Relaxed structures: amorphous Al76Nb24 oxide

A learned potential made each cell by melting and quenching, and DFT then relaxed it at 0 K.

A cell of the glass, with its volume free (Al27Nb9O63), relaxed in r2SCAN+rVV10:
99
Lattice="10.3792 0 0 0 10.3792 0 0 0 10.3792" pbc="T T T"
O 1.001 2.581 0.128
O 8.344 1.991 0.334
O 7.43 10.147 0.495
O 4.199 3.947 0.584
O 2.267 6.167 0.706
O 2.092 9.017 0.711
O 3.001 1.191 1.014
O 7.12 7.501 1.129
Al 6.875 1.465 1.253
O 8.338 4.586 1.275
Al 9.879 5.592 1.594
Al 0.257 9.105 1.571
O 5.114 9.771 1.736
Nb 1.528 2.227 1.837
O 6.288 3.009 1.924
Nb 3.346 9.954 1.995
Nb 7.228 9.023 2.112
O 0.596 4.3 2.213
O 0.483 7.362 2.184
O 0.869 0.24 2.287
Al 4.732 3.776 2.34
Al 2.188 6.866 2.271
O 5.601 5.352 2.609
O 3.022 3.142 2.744
O 9.086 8.909 2.665
O 7.475 0.807 2.849
Nb 7.366 4.87 2.944
O 3.15 8.184 2.962
O 8.92 6.146 3.057
O 0.563 2.223 3.566
O 2.947 0.635 3.659
O 6.345 8.681 3.684
O 2.101 5.948 3.803
Al 9.908 7.664 3.798
O 7.967 3.435 4.021
Al 0.97 0.348 4.135
Nb 1.157 4.214 4.162
O 4.864 3.452 4.268
O 1.009 8.831 4.311
Nb 8.14 1.578 4.466
Al 3.51 2.217 4.459
O 9.554 0.356 4.73
O 6.917 5.995 4.768
O 4.465 6.855 5.048
Al 6.047 7.619 4.966
Nb 2.696 7.898 5.045
O 2.222 3.152 5.187
O 10.322 4.503 5.429
O 9.568 7.173 5.456
O 6.835 0.958 5.56
Nb 5.057 4.954 5.669
O 1.392 0.659 5.944
O 4.033 1.476 5.985
O 3.439 9.189 6.118
Al 8.076 6.527 6.161
O 1.674 7.101 6.246
O 9.133 2.307 6.346
O 7.099 8.111 6.255
O 3.44 4.776 6.399
Al 5.649 1.657 6.636
O 5.98 3.382 6.702
Nb 10.153 0.747 6.807
O 8.254 4.955 6.944
Al 0.12 7.433 7.113
O 9.701 9.314 7.052
Al 3.47 0.238 7.156
Al 9.843 3.951 7.156
O 5.8 5.791 7.171
O 1.076 3.092 7.636
Al 2.589 3.991 7.685
Al 7.891 8.832 7.702
O 5.161 0.449 7.889
Al 6.786 4.521 7.928
O 0.24 5.647 7.869
O 8.794 7.288 7.921
O 7.858 0.182 8.392
O 2.277 0.228 8.554
O 10.289 1.12 8.694
O 3.36 2.659 8.67
O 1.157 7.867 8.657
O 9.078 3.881 8.897
O 2.646 5.24 8.886
Al 9.057 5.745 8.851
O 6.533 8.549 8.935
Al 1.584 1.947 8.952
O 6.337 3.417 9.268
Al 6.24 10.304 9.271
O 7.346 5.675 9.373
Al 1.255 6.228 9.407
Al 1.364 9.361 9.493
Al 8.938 0.548 9.814
Al 4.771 2.707 9.809
Al 6.402 7.079 9.906
Al 7.928 3.624 10.183
O 4.79 6.724 10.17
O 5.572 1.234 10.348
Al 3.679 5.494 10.295
O 10.074 6.106 10.305
O 10.117 9.642 10.337

A cell of the glass, with its volume free (Al28Nb8O62), relaxed in r2SCAN+rVV10:
98
Lattice="10.4728 0 0 0 10.4728 0 0 0 10.4728" pbc="T T T"
Nb 2.107 1.18 0.156
O 2.326 9.86 0.2
O 8.323 1.566 0.272
O 4.374 4.071 0.423
O 7.418 7.7 0.419
O 5.388 10.214 0.583
Al 4.55 5.906 0.697
Al 7.734 6.045 0.933
Al 0.665 6.159 1.067
O 4.387 7.883 1.128
O 6.214 2.132 1.298
O 1.666 7.604 1.329
O 9.376 9.143 1.641
Al 4.667 2.849 1.696
O 6.206 5.621 1.726
O 9.397 6.044 1.664
O 3.209 1.768 1.791
Al 7.925 2.237 1.878
O 0.775 1.025 2.203
Nb 5.202 9.44 2.295
O 8.823 3.568 2.354
O 1.132 5.095 2.434
O 3.711 5.871 2.47
Al 2.972 7.524 2.549
Al 9.902 4.733 2.947
Nb 9.91 10.286 2.891
O 8.202 0.905 3.045
O 6.784 8.952 2.997
Al 2.126 1.626 3.245
O 4.488 3.738 3.178
O 3.633 9.047 3.238
Al 5.472 5.298 3.326
Al 2.725 4.494 3.386
O 5.501 0.571 3.592
O 0.8 9.344 3.665
O 1.743 3.144 3.879
O 2.369 7.101 4.226
Al 7.194 10.327 4.234
O 6.86 4.604 4.268
O 5.272 6.663 4.529
O 2.899 0.788 4.66
O 9.624 4.999 4.74
O 8.833 9.64 4.669
Al 1.351 8.319 4.882
O 3.247 4.87 5.197
Al 3.696 6.556 5.237
Nb 4.687 0.471 5.417
O 10.47 7.39 5.427
O 7.681 7.246 5.518
O 5.874 9.396 5.48
O 0.126 0.993 5.682
Nb 7.729 5.199 5.722
O 7.502 0.929 5.842
Al 9.026 8.288 5.778
Al 0.041 5.779 6.068
O 5.28 2.078 6.184
Al 5.955 7.605 6.156
O 1.924 9.123 6.255
Al 9.11 0.451 6.47
Nb 1.765 0.756 6.528
O 4.092 7.496 6.642
Al 2.636 4.169 6.673
O 2.29 2.494 6.814
O 7.829 3.692 6.834
O 1.429 5.45 7.039
O 6.334 5.828 6.964
O 3.807 10.38 6.992
O 9.511 9.296 7.144
O 9.266 5.826 7.274
Nb 6.84 2.129 7.361
Al 3.163 8.726 7.548
O 8.794 1.458 7.948
O 6.444 8.227 7.863
O 1.302 0.106 8.194
O 3.257 4.544 8.285
O 5.847 3.655 8.53
Al 0.224 9.023 8.547
Al 6.502 5.287 8.65
O 1.769 7.901 8.613
O 6.134 1.225 8.771
Al 2.052 5.873 8.802
Al 9.481 6.006 9.001
O 4.088 8.715 9.115
Al 4.232 3.455 9.253
O 9.629 7.714 9.355
Al 9.573 1.26 9.556
O 3.435 1.917 9.573
Nb 5.953 8.401 9.582
O 7.998 5.323 9.704
O 5.578 6.379 9.675
O 0.552 5.547 9.803
O 7.393 9.784 9.772
O 9.981 10.059 9.806
O 0.588 2.084 10.03
O 3.056 6.324 10.176
Al 2.81 8.134 10.347
Al 6.663 0.857 10.419
Al 8.766 8.863 10.448

A cell of the glass, with its volume free (Al27Nb9O63), relaxed in r2SCAN+rVV10:
99
Lattice="10.6234 0 0 0 10.6234 0 0 0 10.6234" pbc="T T T"
O 5.413 1.884 0.005
O 8.235 8.69 0.051
Nb 1.76 9.553 0.175
O 2.065 5.321 0.332
Al 9.91 7.956 0.708
Al 4.249 2.948 0.832
O 7.295 5.838 0.847
O 3.654 9.742 0.921
O 1.058 7.783 1.061
O 10.581 2.014 1.206
O 7.813 2.965 1.332
O 5.982 8.74 1.331
O 4.088 7.009 1.516
O 3.056 1.872 1.552
Al 8.999 1.529 1.715
Nb 2.25 6.454 1.789
Al 7.777 9.144 1.852
Al 1.362 1.588 2.004
O 1.461 10.346 2.028
Al 3.936 0.39 2.062
O 5.09 3.799 2.079
O 8.369 0.044 2.301
Nb 7.352 4.642 2.268
O 9.227 8.033 2.331
O 5.393 1.045 2.732
Nb 5.522 7.461 2.915
O 8.901 5.06 3.185
O 1.745 5.324 3.153
Al 5.396 2.698 3.397
O 6.106 5.793 3.354
O 7.154 8.332 3.448
O 2.105 7.788 3.457
Al 1.973 9.529 3.582
O 1.394 1.877 3.728
O 9.355 2.034 3.749
O 3.521 10.376 3.685
O 6.945 3.265 3.87
Al 8.785 7.755 4.106
O 4.641 8.122 4.347
Al 5.076 0.371 4.461
Al 1.292 6.335 4.562
O 6.894 0.566 4.745
O 10.53 7.435 4.658
O 0.803 10.119 4.843
Nb 0.078 1.438 4.936
O 4.59 2.114 4.888
Al 7.895 2.184 4.976
Al 9.225 5.003 4.954
O 8.244 6.433 5.32
O 8.912 9.074 5.425
O 0.297 5.029 5.557
O 8.7 3.608 5.834
Al 10.607 8.817 5.754
O 2.392 6.573 5.943
O 9.104 0.847 5.961
Al 5.033 8.301 6.07
O 5.074 10.205 6.094
Nb 7.583 10.224 6.331
O 5.338 6.617 6.419
O 0.646 2.437 6.477
Al 5.155 2.367 6.506
O 6.792 8.455 6.49
O 6.899 2.253 6.582
Al 7.266 6.719 6.798
Al 0.397 4.142 7.162
O 3.643 8.59 7.208
O 2.352 0.309 7.312
O 0.732 8.4 7.277
O 4.628 3.736 7.432
Al 7.811 3.633 7.502
O 6.83 5.113 7.508
Al 5.043 5.4 7.572
Nb 2.246 7.311 7.578
Al 4.061 10.374 7.62
O 4.634 1.398 7.911
O 9.47 4.302 8.125
O 7.958 10.237 8.138
Nb 1.288 1.424 8.305
O 0.908 5.83 8.283
O 8.389 6.948 8.273
O 3.507 5.901 8.436
O 10.294 0.707 8.532
O 1.547 3.414 8.5
Al 9.792 5.939 8.771
Al 5.07 2.73 8.994
O 6.904 3.063 9.025
O 4.943 9.733 9.101
Al 2.48 4.715 9.345
O 5.959 7.217 9.629
Al 9.037 10.32 9.557
O 2.768 8.275 9.722
O 1.964 0.594 9.945
O 3.836 3.672 9.929
Al 7.728 7.023 10.037
Nb 4.774 8.45 10.345
O 10.512 9.445 10.294
O 9.561 6.492 10.404
O 8.397 0.98 10.539
Al 7.161 2.161 10.493
